Relaxed surfaces of HgZn6O7 (P21)

Miller indices refer to the conventional cell with roughly a = 3.2 Å, b = 5.2 Å, c = 20.3 Å, beta = 93.2°. A slab's termination, or an adsorbate's site, needn't be the most stable one. Unless it was free, the lattice is the bulk crystal's, which may come from another functional.

A (10-4) slab (8 Hg, 56 O and 48 Zn atoms), relaxed in r2SCAN+rVV10 with the first 56 atoms held:
112
Lattice="5.255 0 0 0 23.2931 0 0 0 23.6592" pbc="T T F"
Zn 2.622 6.023 9.88
O 4.597 6.024 9.886
Zn 2.634 9.243 9.913
O 4.611 9.236 9.919
Zn 2.636 12.453 9.946
O 4.774 2.757 9.974
O 4.612 12.447 9.951
Zn 2.635 15.661 9.979
O 4.611 15.655 9.985
Zn 2.637 18.87 10.011
O 4.607 18.86 10.023
Zn 2.575 22.025 9.973
O 4.553 21.969 9.973
Hg 4.973 0.677 10.359
Hg 2.345 2.524 10.49
Zn 0.009 7.624 10.838
O 1.979 7.634 10.827
O 2.146 0.444 10.875
O 1.926 4.525 10.876
Zn 5.203 4.469 10.876
Zn 0.008 10.833 10.87
O 1.983 10.84 10.865
Zn 0.008 14.042 10.903
O 1.984 14.047 10.899
Zn 0.006 17.251 10.936
O 1.983 17.258 10.93
O 1.969 20.47 10.964
Zn 5.249 20.471 10.969
Zn 2.622 7.623 12.69
O 4.597 7.625 12.696
Zn 2.634 10.844 12.723
O 4.611 10.836 12.729
Zn 2.575 0.332 12.783
O 4.553 0.277 12.783
O 4.774 4.358 12.784
O 4.612 14.047 12.76
Zn 2.636 14.053 12.756
Zn 2.635 17.262 12.789
O 4.611 17.255 12.795
Zn 2.637 20.471 12.821
O 4.607 20.461 12.832
Hg 4.973 2.278 13.169
Hg 2.345 4.124 13.3
Zn 0.009 9.224 13.648
O 1.979 9.234 13.637
O 2.146 2.044 13.685
O 1.926 6.125 13.686
Zn 5.203 6.07 13.686
Zn 0.008 12.433 13.68
O 1.983 12.44 13.674
Zn 0.008 15.642 13.713
O 1.984 15.648 13.709
Zn 0.006 18.851 13.746
O 1.983 18.859 13.74
O 1.969 22.07 13.773
Zn 5.249 22.072 13.779
O 4.627 20.334 6.969
O 4.628 7.623 7.144
O 4.598 4.38 7.152
O 4.63 10.852 7.168
O 4.631 14.073 7.198
O 4.637 17.3 7.255
Hg 4.966 22.328 7.264
O 4.736 1.033 7.355
Zn 2.78 4.357 7.444
Zn 2.806 7.616 7.411
Zn 2.811 10.843 7.438
Zn 2.813 20.441 7.449
Zn 2.813 14.058 7.468
Zn 2.818 17.263 7.502
Hg 2.379 0.822 7.681
O 1.883 2.804 7.936
Zn 5.242 5.995 7.944
Zn 5.178 2.792 7.999
O 1.961 6.01 7.993
O 1.969 9.233 8.024
Zn 5.245 9.226 7.975
Zn 5.246 12.451 8.008
Zn 5.246 15.668 8.046
O 1.969 12.45 8.061
O 1.968 15.662 8.093
Zn 0.006 18.896 8.113
O 1.977 18.876 8.124
O 2.076 22.062 8.058
Zn 2.634 9.199 15.546
O 4.605 9.219 15.535
O 4.704 6.033 15.601
Zn 2.619 12.426 15.613
O 4.595 12.432 15.567
O 4.596 15.644 15.598
O 4.596 18.862 15.635
Zn 2.551 2.009 15.66
O 4.511 1.997 15.723
Zn 2.619 15.644 15.651
Zn 2.618 18.868 15.684
Zn 2.614 22.099 15.715
O 4.589 22.085 15.666
Hg 5.007 3.979 15.978
Zn 0.152 0.444 16.215
Zn 0.186 7.653 16.21
Zn 0.191 10.832 16.157
Zn 0.185 14.037 16.191
Zn 0.183 17.252 16.221
Zn 0.179 20.478 16.249
O 2.109 3.768 16.304
Hg 2.338 5.766 16.395
O 2.01 10.794 16.404
O 1.97 0.422 16.507
O 2.004 14.021 16.462
O 2.003 17.243 16.491
O 2 20.472 16.515
O 1.999 7.761 16.69

A (10-3) slab (8 Hg, 56 O and 48 Zn atoms), relaxed in r2SCAN+rVV10 with the first 43 atoms held:
112
Lattice="5.255 0 0 0 21.8738 0 0 0 26.3726" pbc="T T F"
Zn 2.637 17.18 10.951
O 4.607 17.168 10.961
Zn 0.008 12.277 11.215
O 1.984 12.283 11.211
Zn 2.575 20.313 11.318
O 4.553 20.258 11.312
Zn 0.006 15.455 11.66
O 1.983 15.463 11.655
O 4.774 2.432 11.836
Hg 4.973 0.319 11.951
O 1.969 18.644 12.101
Zn 5.249 18.645 12.107
Zn 2.622 5.682 12.162
O 4.597 5.683 12.169
Hg 2.345 2.133 12.318
O 2.146 0.021 12.433
Zn 2.634 8.871 12.609
O 4.611 8.863 12.614
Zn 5.203 4.013 12.951
O 1.926 4.068 12.958
Zn 2.636 12.05 13.054
O 4.612 12.043 13.058
Zn 0.009 7.147 13.318
O 1.979 7.158 13.308
Zn 2.635 15.228 13.499
O 4.611 15.22 13.504
Zn 0.008 10.325 13.762
O 1.983 10.332 13.758
Zn 2.637 18.406 13.943
O 4.607 18.395 13.953
Zn 0.008 13.503 14.207
O 1.984 13.509 14.204
Zn 2.575 21.539 14.311
O 4.553 21.484 14.304
O 1.983 16.689 14.647
Zn 0.006 16.681 14.652
O 4.774 3.658 14.828
Hg 4.973 1.546 14.943
O 1.969 19.87 15.093
Zn 5.249 19.871 15.099
Zn 2.622 6.908 15.155
O 4.597 6.909 15.161
Hg 2.345 3.36 15.31
O 4.624 9.577 7.091
Zn 2.803 9.442 7.396
O 4.636 12.784 7.551
O 1.987 7.816 7.808
Zn 2.821 12.694 7.861
Zn 0.161 8.123 7.959
O 4.646 15.968 8.025
Zn 0.016 11.083 8.121
O 4.633 19.025 8.131
O 1.991 11.018 8.219
Zn 2.829 15.878 8.281
Zn 0.016 14.252 8.593
Zn 2.816 19.057 8.611
O 1.988 14.219 8.679
Hg 4.961 20.969 8.675
O 4.714 1.065 9.017
Zn 0.013 17.446 9.07
O 1.985 17.416 9.078
O 4.588 4.418 9.234
Hg 2.362 0.803 9.311
O 2.079 20.59 9.423
Zn 2.764 4.351 9.517
Zn 2.65 7.57 9.609
O 4.616 7.614 9.649
O 1.875 2.74 9.808
Zn 5.169 2.726 9.873
Zn 2.654 10.786 10.116
O 4.624 10.813 10.056
Zn 0 5.86 10.292
O 1.964 5.893 10.327
O 4.625 13.995 10.515
Zn 2.667 13.991 10.572
Zn 0.01 9.103 10.782
O 1.988 9.071 10.764
O 2.156 1.243 15.421
Zn 2.637 10.063 15.586
O 4.616 10.103 15.606
Zn 5.231 5.227 15.916
O 1.931 5.309 15.975
O 4.599 13.281 16.039
Zn 2.632 13.301 16.076
Zn 0.028 8.383 16.255
O 1.998 8.369 16.356
O 4.595 16.446 16.531
Zn 2.615 16.438 16.584
O 1.991 11.552 16.72
Zn 0.027 11.595 16.753
Zn 0.171 14.763 16.916
Zn 2.614 19.648 17.023
O 4.59 19.649 16.974
O 1.997 14.717 17.184
Zn 0.174 17.975 17.341
Zn 2.558 0.963 17.38
O 4.518 0.959 17.447
O 1.997 17.93 17.6
Zn 0.153 21.222 17.723
O 4.718 4.988 17.824
Hg 5 2.902 17.944
O 1.972 21.155 18.009
O 2.107 2.647 18.194
Zn 2.664 8.097 18.246
O 4.633 8.178 18.167
Zn 2.797 11.063 18.412
Hg 2.344 4.608 18.591
Zn 0.194 6.533 18.625
O 4.621 11.382 18.561
Zn 0.192 9.766 18.983
O 1.997 6.538 19.17
O 2.009 9.608 19.281

A (10-1) slab (8 Hg, 56 O and 48 Zn atoms), relaxed in r2SCAN+rVV10 with the first 40 atoms held:
112
Lattice="5.255 0 0 0 20.3224 0 0 0 27.0489" pbc="T T F"
Zn 2.634 7.166 11.398
O 4.611 7.157 11.401
Hg 4.973 19.8 11.472
Zn 0.009 5.309 11.568
O 1.979 5.323 11.562
O 2.146 19.373 11.844
O 4.774 1.53 11.984
Zn 2.637 15.595 12.26
O 4.607 15.581 12.266
Hg 2.345 1.104 12.357
Zn 0.006 13.738 12.43
O 1.983 13.747 12.428
Zn 2.636 10.073 12.76
O 4.612 10.066 12.761
Zn 0.008 8.216 12.928
O 1.983 8.224 12.926
Zn 2.622 4.541 13.253
O 4.597 4.54 13.259
Zn 5.203 2.714 13.515
O 1.926 2.765 13.538
O 4.553 18.43 13.511
Zn 2.575 18.481 13.534
O 1.969 16.655 13.79
Zn 5.249 16.654 13.796
Zn 2.635 12.979 14.121
O 4.611 12.97 14.123
Zn 0.008 11.122 14.289
O 1.984 11.129 14.288
O 4.611 7.448 14.621
Zn 2.634 7.457 14.619
Hg 4.973 20.091 14.692
Zn 0.009 5.6 14.789
O 1.979 5.614 14.783
O 2.146 19.664 15.065
O 4.774 1.821 15.204
Zn 2.637 15.885 15.481
O 4.607 15.872 15.487
Hg 2.345 1.394 15.577
O 1.983 14.037 15.648
Zn 0.006 14.028 15.651
O 4.649 18.009 6.863
Zn 2.835 17.774 7.328
O 1.974 16.145 7.431
O 4.606 12.468 7.704
Zn 0.167 16.506 7.721
O 1.973 10.553 7.87
Hg 4.944 19.754 7.917
Zn 2.78 12.239 7.955
Zn 0.147 10.817 8.095
O 4.592 6.874 8.215
O 1.959 4.98 8.375
Zn 2.761 6.665 8.452
Zn 0.132 5.218 8.594
O 2.12 19.068 8.561
O 4.683 1.234 8.766
Zn 2.648 15.306 9.042
Hg 2.329 0.752 9.119
O 4.617 15.393 9.057
Zn 0.014 13.547 9.169
O 1.987 13.481 9.226
Zn 2.635 9.753 9.503
O 4.607 9.805 9.55
O 1.971 7.928 9.703
Zn 5.253 7.96 9.674
Zn 2.616 4.185 10.021
O 4.586 4.216 10.057
Zn 5.185 2.371 10.235
O 4.565 18.179 10.209
O 1.913 2.412 10.262
Zn 2.593 18.218 10.3
O 1.975 16.39 10.588
Zn 0.004 16.442 10.651
Zn 2.645 12.684 10.923
O 4.621 12.713 10.88
O 1.99 10.834 11.065
Zn 0.013 10.863 11.094
Zn 2.641 10.332 15.955
O 4.617 10.361 15.984
Zn 0.017 8.511 16.125
O 1.993 8.481 16.169
Zn 2.631 4.753 16.398
O 4.603 4.805 16.461
Zn 5.22 2.977 16.749
O 1.937 3.016 16.839
Zn 2.557 18.824 16.813
O 4.54 18.783 16.787
O 1.958 16.978 16.992
Zn 5.243 17.01 17.028
O 4.598 13.267 17.346
Zn 2.625 13.235 17.375
Zn 0.007 11.441 17.545
O 1.98 11.39 17.499
O 4.614 7.714 17.822
Hg 4.956 0.12 17.93
Zn 2.641 7.648 17.88
O 1.989 5.802 17.992
Zn 0.021 5.888 18.007
O 2.056 19.961 18.283
O 4.747 2.127 18.488
Zn 2.759 15.976 18.454
Zn 0.133 14.53 18.597
O 4.587 16.214 18.674
O 1.964 14.32 18.834
Zn 2.774 10.377 18.954
Hg 2.317 1.44 19.132
Zn 0.153 8.956 19.094
O 4.6 10.641 19.179
Zn 2.795 4.689 19.328
O 1.979 8.727 19.345
O 4.601 5.049 19.618
Zn 0.208 3.421 19.721
O 2.021 3.186 20.186

A (001) slab (4 Hg, 28 O and 24 Zn atoms), relaxed in r2SCAN+rVV10 with the first 32 atoms held:
56
Lattice="3.2337 0 0 0 5.255 0 0 0 53.0808" pbc="T T F"
Zn 1.722 2.636 15.967
O 1.723 4.612 15.96
Zn 0.106 0.008 16.874
O 0.105 1.984 16.881
Zn 0.105 2.635 18.739
O 0.106 4.611 18.73
Zn 1.723 0.006 19.646
O 1.722 1.983 19.655
Zn 1.721 2.637 21.511
O 1.726 4.607 21.497
O 0.106 1.969 22.43
Zn 0.112 5.249 22.428
O 3.222 4.553 24.223
Zn 0.015 2.575 24.271
O 1.647 2.146 25.312
Hg 1.314 4.973 25.771
Hg 2.341 2.345 27.31
O 2.008 4.774 27.769
Zn 0.406 5.203 28.81
O 0.433 1.926 28.858
Zn 0.309 2.622 30.653
O 0.315 4.597 30.651
Zn 1.934 0.009 31.57
O 1.929 1.979 31.584
Zn 1.932 2.634 33.435
O 1.933 4.611 33.425
Zn 0.316 0.008 34.342
O 0.315 1.983 34.351
Zn 0.316 2.636 36.207
O 0.316 4.612 36.2
Zn 1.933 0.008 37.114
O 1.932 1.984 37.121
O 3.229 4.931 7.373
Hg 0.53 2.978 7.618
Zn 1.648 0.037 8.433
O 1.899 1.89 8.711
O 1.699 4.587 10.337
Zn 1.754 2.625 10.513
Zn 0.085 5.237 11.274
O 0.135 1.954 11.387
Zn 0.112 2.628 13.227
O 0.098 4.603 13.158
O 1.728 1.97 14.123
Zn 1.716 5.249 14.088
Zn 1.939 2.621 38.993
O 1.927 4.597 38.958
Zn 0.309 0.001 39.854
O 0.323 1.975 39.923
O 0.286 4.581 41.693
Zn 0.336 2.609 41.807
Zn 1.901 5.253 42.568
O 1.956 1.96 42.744
O 1.756 4.517 44.369
Zn 2.007 2.665 44.647
Hg 3.125 0.35 45.463
O 0.426 2.303 45.708
